Relaxed structures from a DFT study of these cases:
- 1-hexyne adsorbed on methylated amorphous SiO2 (a model of SiOCH), with 2.8 Si-CH3 and 1.4 OH per nm²
- the reaction O-H* + BuCCH → O-(BuCCH·H)* (BuCCH = 1-hexyne) on methylated amorphous SiO2 (a model of SiOCH), with 2.8 Si-CH3 and 1.4 OH per nm²
- the reaction OH* + BuCCH → C6H9* + H2O (BuCCH = 1-hexyne) on methylated amorphous SiO2 (a model of SiOCH), with 2.8 Si-CH3 and 1.4 OH per nm²
- the reaction BuCCH → C6H9* + H* (by C-H scission, opening one of the surface's Si-O bonds; BuCCH = 1-hexyne) on methylated amorphous SiO2 (a model of SiOCH), with 2.8 Si-CH3 and 1.4 OH per nm²

They can include metastable forms and reference structures, such as a clean host or a free molecule. Learned potentials proposed many of the starting structures, and made any amorphous part.

A slab (C10H30O56Si29), relaxed in r2SCAN+rVV10 with the first 34 atoms held:
125
Lattice="12.0481 0 0 -0.1842 12.0409 0 0 0 32.5" pbc="T T F"
H 6.495 8.504 6
H 1.397 2.37 6.221
H 5.891 4.253 6.189
H 11.44 11.547 6.236
O 0.269 11.59 6.618
O 0.771 2.226 6.933
O 8.161 3.645 7.092
H 10.634 4.226 7.212
Si 6.606 3.958 7.436
Si 6.571 8.685 7.449
Si 0.771 0.764 7.654
O 7.192 10.182 7.744
H 2.94 4.14 7.884
Si 9.444 3.98 8.027
O 5.941 2.668 8.148
O 7.549 7.546 8.092
O 5.076 8.57 8.086
O 2.237 0.405 8.21
O 6.488 5.182 8.481
O 9.145 0.083 8.704
O 11.695 0.874 8.784
O 9.067 5.368 8.81
O 3.884 10.753 8.875
O 9.703 2.679 8.951
Si 7.654 6.183 8.968
Si 7.948 10.878 9
Si 3.326 0.06 9.346
Si 10.2 1.178 9.301
Si 4.285 9.267 9.312
O 8.806 9.659 9.647
O 2.968 8.441 9.835
O 6.863 11.426 10.101
O 5.329 9.28 10.562
O 2.308 11.819 10.685
Si 3.012 4.298 9.33
O 3.008 5.893 9.469
O 4.473 1.164 9.662
Si 5.365 2.516 9.669
O 4.38 3.745 9.99
O 1.796 3.599 10.146
O 7.309 6.464 10.517
Si 2.85 7.024 10.581
O 6.533 2.633 10.808
O 10.323 1.087 10.903
Si 9.202 9.486 11.214
O 1.409 6.795 11.295
O 11.723 3.261 11.54
O 10.678 10.036 11.489
O 4.137 7.032 11.582
Si 1.295 3.313 11.662
O 9.021 7.972 11.72
Si 7.092 11.47 11.714
Si 10.463 2.334 11.928
O 9.037 3.159 11.869
Si 4.971 8.4 11.918
Si 7.575 2.417 12.035
Si 7.678 7.093 11.952
Si 2.006 0.293 12.133
O 7.93 0.852 12.056
O 8.176 10.356 12.098
O 1.964 1.926 12.205
O 0.318 11.829 12.342
O 6.411 7.965 12.517
O 1.685 4.571 12.64
O 5.863 11.269 12.744
Si 1.158 6.117 12.754
Si 11.435 10.605 12.796
O 3.979 9.247 12.868
O 8.009 5.968 13.038
O 0.271 9.347 13.292
O 2.744 11.616 13.257
O 10.756 1.819 13.415
O 11.698 6.124 13.359
O 7.065 2.761 13.536
H 9.216 3.886 13.743
O 1.931 7.162 13.748
O 10.416 11.236 13.91
Si 3.357 10.279 13.956
Si 1.139 8.474 14.347
Si 5.965 11.249 14.41
Si 10.325 0.706 14.508
H 3.709 2.256 14.587
O 9.17 4.276 14.626
Si 8.504 5.769 14.578
H 7.052 9.117 14.725
H 8.276 10.38 14.707
O 8.766 1.004 14.813
O 6.216 0.731 14.93
Si 7.376 1.863 14.903
Si 11.306 6.469 14.94
O 2.269 9.494 14.876
H 2.116 2.891 15.007
O 9.716 6.801 14.97
O 4.533 10.711 14.95
C 7.275 10.134 15.051
C 3.057 2.52 15.421
H 6.228 5.471 15.426
O 0.061 7.851 15.388
C 7.102 6.048 15.73
H 6.829 7.105 15.715
H 2.328 0.526 15.772
O 11.208 0.951 15.829
H 11.44 4.156 15.772
H 3.527 3.345 15.966
H 0.897 5.054 16.051
C 11.854 5.121 16.063
H 7.258 10.157 16.143
H 11.612 0.214 16.314
C 2.816 1.328 16.336
C 7.237 2.767 16.492
H 6.326 3.363 16.532
H 3.774 0.919 16.677
H 8.094 3.402 16.696
H 7.354 5.786 16.758
H 11.729 9.699 16.901
H 11.552 5.332 17.092
H 0.996 2.094 17.193
H 7.168 2.008 17.276
C 0.171 10.538 17.341
C 1.951 1.687 17.536
C 0.777 11.443 17.856
H 2.442 2.47 18.123
C 1.69 0.497 18.475
H 2.647 0.105 18.837
H 1.135 0.834 19.356

A slab (C10H30O56Si29), relaxed in r2SCAN+rVV10 with the first 34 atoms held:
125
Lattice="12.0481 0 0 -0.1842 12.0409 0 0 0 32.5" pbc="T T F"
H 6.495 8.504 6
H 1.397 2.37 6.221
H 5.891 4.253 6.189
H 11.44 11.547 6.236
O 0.269 11.59 6.618
O 0.771 2.226 6.933
O 8.161 3.645 7.092
H 10.634 4.226 7.212
Si 6.606 3.958 7.436
Si 6.571 8.685 7.449
Si 0.771 0.764 7.654
O 7.192 10.182 7.744
H 2.94 4.14 7.884
Si 9.444 3.98 8.027
O 5.941 2.668 8.148
O 7.549 7.546 8.092
O 5.076 8.57 8.086
O 2.237 0.405 8.21
O 6.488 5.182 8.481
O 9.145 0.083 8.704
O 11.695 0.874 8.784
O 9.067 5.368 8.81
O 3.884 10.753 8.875
O 9.703 2.679 8.951
Si 7.654 6.183 8.968
Si 7.948 10.878 9
Si 3.326 0.06 9.346
Si 10.2 1.178 9.301
Si 4.285 9.267 9.312
O 8.806 9.659 9.647
O 2.968 8.441 9.835
O 6.863 11.426 10.101
O 5.329 9.28 10.562
O 2.308 11.819 10.685
Si 3.015 4.297 9.33
O 3.012 5.891 9.47
O 4.473 1.163 9.663
Si 5.367 2.514 9.67
O 4.38 3.743 9.992
O 1.797 3.593 10.141
O 7.308 6.463 10.516
Si 2.849 7.024 10.58
O 6.537 2.628 10.808
O 10.324 1.085 10.904
Si 9.198 9.483 11.215
O 1.405 6.79 11.285
O 11.724 3.254 11.541
O 10.674 10.036 11.487
O 4.135 7.033 11.583
Si 1.294 3.314 11.656
O 9.019 7.969 11.72
Si 7.09 11.471 11.715
Si 10.465 2.327 11.933
O 9.041 3.153 11.877
Si 4.971 8.399 11.918
Si 7.576 2.415 12.039
Si 7.677 7.089 11.954
Si 2.004 0.294 12.128
O 7.933 0.85 12.062
O 8.172 10.353 12.099
O 1.969 1.931 12.212
O 0.313 11.838 12.337
O 6.411 7.964 12.516
O 1.688 4.574 12.631
O 5.859 11.278 12.744
Si 1.159 6.124 12.752
Si 11.433 10.608 12.79
O 3.984 9.25 12.872
O 8.003 5.963 13.038
O 0.278 9.36 13.289
O 2.736 11.616 13.256
O 10.767 1.809 13.421
O 11.704 6.119 13.361
O 7.056 2.764 13.535
H 9.223 3.901 13.749
O 1.935 7.177 13.732
O 10.419 11.244 13.903
Si 3.356 10.279 13.956
H 3.038 3.446 14.261
Si 1.137 8.476 14.347
Si 5.962 11.259 14.41
Si 10.309 0.703 14.514
O 9.152 4.277 14.636
Si 8.499 5.778 14.583
H 7.07 9.131 14.668
O 8.765 1.027 14.831
H 8.273 10.408 14.758
O 6.218 0.741 14.931
Si 7.371 1.884 14.914
Si 11.305 6.475 14.943
O 9.717 6.81 14.948
O 2.263 9.505 14.881
H 2.244 1.299 14.996
H 4.378 2.591 14.998
C 7.263 10.135 15.049
O 4.523 10.733 14.95
C 3.417 3.072 15.215
O 0.066 7.852 15.382
H 6.223 5.51 15.47
C 7.113 6.079 15.742
H 6.852 7.139 15.716
C 2.454 2.024 15.789
H 11.422 4.166 15.779
O 11.111 0.891 15.903
H 11.967 0.477 16.027
H 1.504 2.505 16.047
C 3.622 4.2 16.104
H 0.881 5.065 16.079
C 11.837 5.13 16.073
H 7.204 10.106 16.14
C 7.213 2.791 16.496
H 6.319 3.417 16.521
H 3.975 0.837 16.72
H 8.084 3.401 16.72
H 1.681 11.511 16.726
C 3.754 5.139 16.846
H 7.379 5.831 16.77
C 3.018 1.289 16.998
H 11.522 5.344 17.097
H 7.104 2.036 17.278
C 2.069 0.212 17.506
H 3.879 5.975 17.489
H 1.12 0.646 17.837
H 3.226 2.01 17.794
H 2.303 11.708 18.354

A slab (C10H30O56Si29), relaxed in r2SCAN+rVV10 with the first 34 atoms held:
125
Lattice="12.0481 0 0 -0.1842 12.0409 0 0 0 32.5" pbc="T T F"
H 6.495 8.504 6
H 1.397 2.37 6.221
H 5.891 4.253 6.189
H 11.44 11.547 6.236
O 0.269 11.59 6.618
O 0.771 2.226 6.933
O 8.161 3.645 7.092
H 10.634 4.226 7.212
Si 6.606 3.958 7.436
Si 6.571 8.685 7.449
Si 0.771 0.764 7.654
O 7.192 10.182 7.744
H 2.94 4.14 7.884
Si 9.444 3.98 8.027
O 5.941 2.668 8.148
O 7.549 7.546 8.092
O 5.076 8.57 8.086
O 2.237 0.405 8.21
O 6.488 5.182 8.481
O 9.145 0.083 8.704
O 11.695 0.874 8.784
O 9.067 5.368 8.81
O 3.884 10.753 8.875
O 9.703 2.679 8.951
Si 7.654 6.183 8.968
Si 7.948 10.878 9
Si 3.326 0.06 9.346
Si 10.2 1.178 9.301
Si 4.285 9.267 9.312
O 8.806 9.659 9.647
O 2.968 8.441 9.835
O 6.863 11.426 10.101
O 5.329 9.28 10.562
O 2.308 11.819 10.685
Si 3.015 4.3 9.331
O 3.02 5.894 9.468
O 4.474 1.163 9.664
Si 5.367 2.515 9.67
O 4.38 3.743 9.991
O 1.798 3.605 10.152
O 7.304 6.467 10.515
Si 2.852 7.023 10.581
O 6.539 2.641 10.806
O 10.325 1.084 10.903
Si 9.199 9.485 11.215
O 1.411 6.782 11.289
O 11.728 3.25 11.549
O 10.676 10.03 11.49
O 4.133 7.038 11.589
Si 1.298 3.311 11.666
O 9.015 7.972 11.722
Si 7.091 11.474 11.715
Si 10.47 2.319 11.939
O 9.048 3.153 11.883
Si 4.967 8.408 11.922
O 7.932 0.856 12.044
Si 7.579 2.419 12.035
Si 7.669 7.096 11.951
Si 2.004 0.289 12.129
O 8.174 10.358 12.099
O 1.973 1.926 12.21
O 0.313 11.834 12.326
O 6.407 7.972 12.519
O 1.685 4.564 12.653
Si 1.156 6.113 12.751
Si 11.443 10.603 12.79
O 5.864 11.286 12.751
O 3.979 9.258 12.872
O 7.99 5.965 13.033
O 11.694 6.127 13.348
O 0.3 9.353 13.267
O 2.735 11.616 13.258
O 10.773 1.796 13.423
O 7.062 2.764 13.534
H 9.217 3.901 13.721
O 1.933 7.155 13.743
O 10.44 11.23 13.913
Si 3.353 10.285 13.967
Si 1.142 8.471 14.337
Si 5.957 11.27 14.419
Si 10.309 0.689 14.519
H 2.957 1.923 14.59
O 9.176 4.285 14.608
Si 8.498 5.772 14.57
H 7.022 9.133 14.749
H 8.265 10.377 14.711
O 8.743 0.972 14.772
O 6.196 0.756 14.94
Si 7.38 1.865 14.899
Si 11.293 6.487 14.925
O 9.704 6.815 14.947
O 2.275 9.478 14.883
O 4.527 10.726 14.955
C 7.263 10.15 15.063
H 1.663 2.78 15.41
H 6.223 5.485 15.435
O 0.056 7.859 15.369
C 2.544 2.148 15.576
C 7.107 6.049 15.737
H 6.845 7.109 15.737
H 3.916 3.772 15.812
H 11.432 4.173 15.766
O 11.047 0.915 15.927
H 0.883 5.09 16.037
H 11.972 0.658 16.067
C 11.839 5.142 16.053
C 2.13 0.906 16.201
H 7.254 10.184 16.155
C 3.592 2.906 16.402
H 4.464 2.259 16.524
C 7.34 2.768 16.494
H 6.522 3.484 16.55
H 8.278 3.28 16.691
C 1.626 11.916 16.738
H 7.368 5.772 16.758
H 11.541 5.352 17.083
H 1.381 10.99 17.199
H 7.179 2.02 17.275
H 2.208 3.997 17.635
C 3.095 3.368 17.764
H 4.501 5.008 17.971
H 2.77 2.497 18.342
C 4.163 4.133 18.533
H 5.037 3.504 18.719
H 3.792 4.481 19.498

A slab (C10H30O56Si29), relaxed in r2SCAN+rVV10 with the first 34 atoms held:
125
Lattice="12.0481 0 0 -0.1842 12.0409 0 0 0 32.5" pbc="T T F"
H 6.495 8.504 6
H 1.397 2.37 6.221
H 5.891 4.253 6.189
H 11.44 11.547 6.236
O 0.269 11.59 6.618
O 0.771 2.226 6.933
O 8.161 3.645 7.092
H 10.634 4.226 7.212
Si 6.606 3.958 7.436
Si 6.571 8.685 7.449
Si 0.771 0.764 7.654
O 7.192 10.182 7.744
H 2.94 4.14 7.884
Si 9.444 3.98 8.027
O 5.941 2.668 8.148
O 7.549 7.546 8.092
O 5.076 8.57 8.086
O 2.237 0.405 8.21
O 6.488 5.182 8.481
O 9.145 0.083 8.704
O 11.695 0.874 8.784
O 9.067 5.368 8.81
O 3.884 10.753 8.875
O 9.703 2.679 8.951
Si 7.654 6.183 8.968
Si 7.948 10.878 9
Si 3.326 0.06 9.346
Si 10.2 1.178 9.301
Si 4.285 9.267 9.312
O 8.806 9.659 9.647
O 2.968 8.441 9.835
O 6.863 11.426 10.101
O 5.329 9.28 10.562
O 2.308 11.819 10.685
Si 3.015 4.298 9.329
O 3.015 5.892 9.469
O 4.473 1.163 9.663
Si 5.367 2.514 9.67
O 4.381 3.742 9.993
O 1.797 3.593 10.14
O 7.309 6.463 10.517
Si 2.85 7.023 10.58
O 6.538 2.628 10.808
O 10.327 1.088 10.904
Si 9.199 9.483 11.215
O 1.408 6.785 11.287
O 11.725 3.26 11.543
O 10.674 10.036 11.488
O 4.136 7.034 11.582
Si 1.295 3.316 11.656
O 9.021 7.969 11.719
Si 7.091 11.472 11.715
Si 10.468 2.33 11.933
O 9.043 3.155 11.878
Si 4.973 8.399 11.919
Si 7.578 2.415 12.038
Si 7.677 7.09 11.954
Si 2.002 0.293 12.128
O 7.937 0.85 12.059
O 8.171 10.352 12.098
O 1.966 1.929 12.209
O 0.315 11.833 12.341
O 6.413 7.967 12.516
O 1.7 4.571 12.631
O 5.861 11.284 12.746
Si 1.172 6.121 12.758
Si 11.43 10.607 12.794
O 3.989 9.251 12.875
O 8.002 5.966 13.04
O 0.267 9.358 13.302
O 2.738 11.615 13.253
O 10.77 1.811 13.42
O 11.721 6.106 13.375
O 7.059 2.762 13.534
H 9.22 3.908 13.741
O 1.944 7.188 13.725
O 10.414 11.247 13.903
H 3.245 3.305 14.029
Si 3.358 10.281 13.957
Si 1.139 8.476 14.35
Si 5.962 11.265 14.413
Si 10.31 0.706 14.514
O 9.152 4.279 14.631
Si 8.506 5.783 14.583
H 7.043 9.129 14.725
H 8.268 10.389 14.703
O 8.767 1.027 14.833
O 6.22 0.746 14.937
Si 7.375 1.887 14.915
O 9.727 6.814 14.94
O 2.263 9.509 14.883
H 2.448 1.258 14.978
H 4.528 2.637 15.013
Si 11.313 6.468 14.952
O 4.523 10.739 14.953
C 3.535 3.094 15.061
C 7.268 10.146 15.051
O 0.081 7.84 15.393
H 6.235 5.527 15.489
C 2.559 2.086 15.683
H 6.874 7.151 15.73
H 1.574 2.555 15.794
H 11.4 4.161 15.79
C 3.604 4.349 15.786
C 7.13 6.089 15.754
O 11.109 0.896 15.905
H 12.01 0.577 15.997
H 0.855 5.052 16.129
C 11.812 5.122 16.095
H 7.258 10.169 16.143
C 3.626 5.393 16.384
C 7.223 2.798 16.497
H 6.343 3.443 16.518
H 8.105 3.39 16.724
H 7.405 5.841 16.78
H 4.024 1.079 16.873
H 3.656 6.324 16.896
H 1.746 11.714 16.888
C 3.038 1.535 17.018
H 11.467 5.337 17.11
H 7.096 2.044 17.278
C 2.075 0.503 17.59
H 3.17 2.358 17.727
H 1.101 0.95 17.808
H 2.447 0.07 18.519

A slab (C10H30O56Si29), relaxed in r2SCAN+rVV10 with the first 34 atoms held:
125
Lattice="12.0481 0 0 -0.1842 12.0409 0 0 0 32.5" pbc="T T F"
H 6.495 8.504 6
H 1.397 2.37 6.221
H 5.891 4.253 6.189
H 11.44 11.547 6.236
O 0.269 11.59 6.618
O 0.771 2.226 6.933
O 8.161 3.645 7.092
H 10.634 4.226 7.212
Si 6.606 3.958 7.436
Si 6.571 8.685 7.449
Si 0.771 0.764 7.654
O 7.192 10.182 7.744
H 2.94 4.14 7.884
Si 9.444 3.98 8.027
O 5.941 2.668 8.148
O 7.549 7.546 8.092
O 5.076 8.57 8.086
O 2.237 0.405 8.21
O 6.488 5.182 8.481
O 9.145 0.083 8.704
O 11.695 0.874 8.784
O 9.067 5.368 8.81
O 3.884 10.753 8.875
O 9.703 2.679 8.951
Si 7.654 6.183 8.968
Si 7.948 10.878 9
Si 3.326 0.06 9.346
Si 10.2 1.178 9.301
Si 4.285 9.267 9.312
O 8.806 9.659 9.647
O 2.968 8.441 9.835
O 6.863 11.426 10.101
O 5.329 9.28 10.562
O 2.308 11.819 10.685
Si 3.014 4.3 9.331
O 3.018 5.895 9.47
O 4.474 1.163 9.664
Si 5.367 2.516 9.67
O 4.379 3.742 9.991
O 1.797 3.607 10.151
O 7.304 6.468 10.515
Si 2.852 7.024 10.582
O 6.539 2.641 10.806
O 10.325 1.084 10.903
Si 9.2 9.485 11.215
O 1.411 6.782 11.292
O 10.678 10.03 11.488
O 11.728 3.25 11.55
O 4.133 7.038 11.59
Si 1.297 3.313 11.665
O 9.015 7.972 11.722
Si 7.091 11.473 11.715
Si 10.47 2.319 11.94
O 9.048 3.153 11.882
Si 4.966 8.409 11.922
O 7.93 0.856 12.046
Si 7.579 2.42 12.034
Si 7.669 7.097 11.951
Si 2.005 0.29 12.129
O 8.177 10.36 12.099
O 1.975 1.927 12.208
O 0.314 11.836 12.327
O 6.407 7.973 12.52
O 1.685 4.564 12.654
Si 1.157 6.114 12.755
Si 11.444 10.604 12.788
O 5.865 11.282 12.75
O 3.976 9.259 12.87
O 7.988 5.965 13.032
O 0.302 9.354 13.264
O 2.737 11.62 13.26
O 10.772 1.796 13.425
O 11.695 6.125 13.354
O 7.063 2.766 13.533
H 9.218 3.903 13.728
O 1.933 7.156 13.747
O 10.438 11.23 13.91
Si 3.353 10.287 13.966
Si 1.141 8.473 14.337
Si 5.959 11.268 14.418
Si 10.309 0.687 14.519
H 2.76 2.034 14.572
O 9.174 4.289 14.613
Si 8.495 5.776 14.57
H 8.267 10.374 14.702
O 8.745 0.977 14.778
H 7.023 9.133 14.762
O 6.196 0.755 14.935
Si 7.378 1.866 14.898
Si 11.289 6.494 14.928
O 9.7 6.822 14.944
O 2.275 9.481 14.883
O 4.53 10.722 14.955
C 7.268 10.153 15.063
H 6.221 5.484 15.435
O 0.053 7.866 15.369
H 1.478 2.788 15.504
C 2.405 2.209 15.591
C 7.102 6.053 15.734
H 6.837 7.113 15.729
H 3.667 3.925 15.785
H 11.42 4.186 15.788
O 11.053 0.907 15.926
H 11.969 0.623 16.072
H 0.871 5.104 16.065
C 11.827 5.157 16.07
C 2.104 0.932 16.21
H 7.268 10.197 16.155
H 4.385 2.434 16.387
C 3.459 3.016 16.361
C 7.322 2.772 16.49
H 6.5 3.484 16.533
H 8.254 3.292 16.695
C 1.679 11.918 16.741
H 7.363 5.783 16.758
H 11.518 5.377 17.094
H 1.509 10.971 17.193
H 7.156 2.027 17.273
H 2.093 3.933 17.747
C 3.042 3.386 17.777
H 4.306 5.144 17.934
H 2.848 2.471 18.345
C 4.099 4.222 18.485
H 5.039 3.672 18.573
H 3.783 4.501 19.492

A slab (C10H30O56Si29), relaxed in r2SCAN+rVV10 with the first 34 atoms held:
125
Lattice="12.0481 0 0 -0.1842 12.0409 0 0 0 32.5" pbc="T T F"
H 6.495 8.504 6
H 1.397 2.37 6.221
H 5.891 4.253 6.189
H 11.44 11.547 6.236
O 0.269 11.59 6.618
O 0.771 2.226 6.933
O 8.161 3.645 7.092
H 10.634 4.226 7.212
Si 6.606 3.958 7.436
Si 6.571 8.685 7.449
Si 0.771 0.764 7.654
O 7.192 10.182 7.744
H 2.94 4.14 7.884
Si 9.444 3.98 8.027
O 5.941 2.668 8.148
O 7.549 7.546 8.092
O 5.076 8.57 8.086
O 2.237 0.405 8.21
O 6.488 5.182 8.481
O 9.145 0.083 8.704
O 11.695 0.874 8.784
O 9.067 5.368 8.81
O 3.884 10.753 8.875
O 9.703 2.679 8.951
Si 7.654 6.183 8.968
Si 7.948 10.878 9
Si 3.326 0.06 9.346
Si 10.2 1.178 9.301
Si 4.285 9.267 9.312
O 8.806 9.659 9.647
O 2.968 8.441 9.835
O 6.863 11.426 10.101
O 5.329 9.28 10.562
O 2.308 11.819 10.685
Si 3.012 4.299 9.33
O 3.007 5.893 9.469
O 4.473 1.164 9.662
Si 5.365 2.516 9.669
O 4.38 3.746 9.989
O 1.798 3.598 10.146
O 7.309 6.464 10.516
Si 2.849 7.024 10.581
O 6.534 2.632 10.808
O 10.325 1.089 10.904
Si 9.201 9.487 11.215
O 1.408 6.794 11.295
O 11.725 3.263 11.539
O 10.675 10.041 11.493
O 4.137 7.03 11.581
Si 1.297 3.314 11.663
O 9.021 7.972 11.72
Si 7.09 11.471 11.714
Si 10.464 2.337 11.927
O 9.037 3.16 11.867
Si 4.971 8.399 11.917
Si 7.575 2.417 12.035
Si 7.678 7.093 11.951
Si 2.007 0.292 12.133
O 7.93 0.851 12.057
O 8.173 10.354 12.098
O 1.965 1.926 12.205
O 0.319 11.829 12.346
O 6.411 7.963 12.517
O 1.69 4.571 12.64
O 5.861 11.271 12.743
Si 1.159 6.116 12.755
Si 11.432 10.609 12.802
O 3.979 9.244 12.868
O 8.009 5.965 13.033
O 0.262 9.349 13.302
O 2.747 11.614 13.254
O 10.757 1.826 13.416
O 11.699 6.114 13.361
O 7.062 2.762 13.535
H 9.222 3.884 13.748
O 1.928 7.165 13.747
O 10.415 11.244 13.915
Si 3.357 10.276 13.956
Si 1.135 8.474 14.353
Si 5.963 11.25 14.408
Si 10.324 0.716 14.511
H 3.507 2.267 14.554
O 9.167 4.276 14.63
Si 8.501 5.769 14.575
H 7.075 9.124 14.699
H 8.28 10.405 14.723
O 8.765 1.013 14.814
O 6.214 0.732 14.929
Si 7.372 1.867 14.903
Si 11.302 6.464 14.94
O 2.266 9.495 14.877
O 4.534 10.706 14.95
O 9.712 6.801 14.962
C 7.278 10.139 15.047
H 1.982 2.925 15.149
H 6.228 5.459 15.421
O 0.058 7.842 15.388
C 2.931 2.48 15.456
H 2.107 0.507 15.698
C 7.094 6.049 15.721
H 6.808 7.102 15.689
O 11.209 0.966 15.83
H 11.457 4.145 15.758
H 3.48 3.231 16.033
H 0.876 5.078 16.115
C 11.833 5.117 16.074
H 7.243 10.142 16.139
H 11.59 0.222 16.324
C 2.701 1.221 16.279
H 3.658 0.728 16.48
C 7.23 2.769 16.494
H 6.315 3.359 16.537
H 8.083 3.409 16.698
H 7.344 5.804 16.754
H 11.451 9.713 16.87
H 11.475 5.311 17.088
H 7.168 2.009 17.277
C -0.007 10.481 17.314
H 1.026 1.989 17.395
C 1.988 1.507 17.592
C 0.713 11.3 17.826
H 2.582 2.208 18.187
C 1.765 0.248 18.445
H 2.547 11.813 18.647
H 1.342 0.524 19.416

A slab (C4H20O56Si29), relaxed in r2SCAN+rVV10 with the first 34 atoms held:
109
Lattice="12.0481 0 0 -0.1842 12.0409 0 0 0 32.5" pbc="T T F"
H 6.495 8.504 6
H 1.397 2.37 6.221
H 5.891 4.253 6.189
H 11.44 11.547 6.236
O 0.269 11.59 6.618
O 0.771 2.226 6.933
O 8.161 3.645 7.092
H 10.634 4.226 7.212
Si 6.606 3.958 7.436
Si 6.571 8.685 7.449
Si 0.771 0.764 7.654
O 7.192 10.182 7.744
H 2.94 4.14 7.884
Si 9.444 3.98 8.027
O 5.941 2.668 8.148
O 7.549 7.546 8.092
O 5.076 8.57 8.086
O 2.237 0.405 8.21
O 6.488 5.182 8.481
O 9.145 0.083 8.704
O 11.695 0.874 8.784
O 9.067 5.368 8.81
O 3.884 10.753 8.875
O 9.703 2.679 8.951
Si 7.654 6.183 8.968
Si 7.948 10.878 9
Si 3.326 0.06 9.346
Si 10.2 1.178 9.301
Si 4.285 9.267 9.312
O 8.806 9.659 9.647
O 2.968 8.441 9.835
O 6.863 11.426 10.101
O 5.329 9.28 10.562
O 2.308 11.819 10.685
Si 3.015 4.298 9.331
O 3.009 5.892 9.471
O 4.473 1.164 9.663
Si 5.367 2.515 9.671
O 4.384 3.745 9.99
O 1.802 3.596 10.152
O 7.305 6.465 10.516
Si 2.849 7.024 10.582
O 6.537 2.627 10.811
O 10.325 1.085 10.903
Si 9.201 9.48 11.211
O 1.408 6.794 11.294
O 11.727 3.258 11.545
O 10.681 10.027 11.472
O 4.135 7.033 11.583
Si 1.298 3.316 11.668
O 9.017 7.968 11.72
Si 7.092 11.466 11.715
Si 10.469 2.327 11.931
O 9.043 3.151 11.876
Si 4.967 8.403 11.919
Si 7.578 2.411 12.04
Si 7.672 7.092 11.953
Si 2.007 0.296 12.131
O 7.933 0.846 12.064
O 8.18 10.353 12.097
O 1.964 1.929 12.217
O 0.318 11.83 12.332
O 6.407 7.968 12.517
O 1.687 4.575 12.644
O 5.863 11.263 12.744
Si 1.159 6.122 12.757
Si 11.438 10.598 12.775
O 3.971 9.251 12.866
O 7.997 5.962 13.034
O 0.28 9.348 13.274
O 2.735 11.623 13.265
O 10.768 1.802 13.416
O 11.7 6.128 13.36
O 7.072 2.758 13.541
H 9.213 3.892 13.737
O 1.935 7.171 13.746
O 10.419 11.23 13.887
Si 3.353 10.282 13.957
Si 1.134 8.478 14.345
Si 5.965 11.244 14.411
Si 10.317 0.688 14.502
O 9.172 4.28 14.621
Si 8.5 5.771 14.575
H 7.059 9.11 14.699
H 8.275 10.378 14.729
O 8.779 1.015 14.838
O 6.229 0.725 14.929
Si 7.38 1.865 14.913
Si 11.298 6.483 14.939
O 2.254 9.51 14.88
O 4.529 10.714 14.949
O 9.707 6.811 14.951
C 7.269 10.121 15.049
H 6.238 5.44 15.443
O 0.056 7.86 15.379
C 7.098 6.046 15.728
H 6.798 7.095 15.685
H 11.432 4.17 15.768
O 11.145 0.863 15.881
H 12.001 0.442 15.963
H 0.875 5.08 16.085
C 11.832 5.137 16.071
H 7.233 10.122 16.141
C 7.239 2.767 16.502
H 6.313 3.34 16.558
H 8.082 3.423 16.695
H 7.36 5.819 16.762
H 11.504 5.341 17.093
H 7.202 2.007 17.286
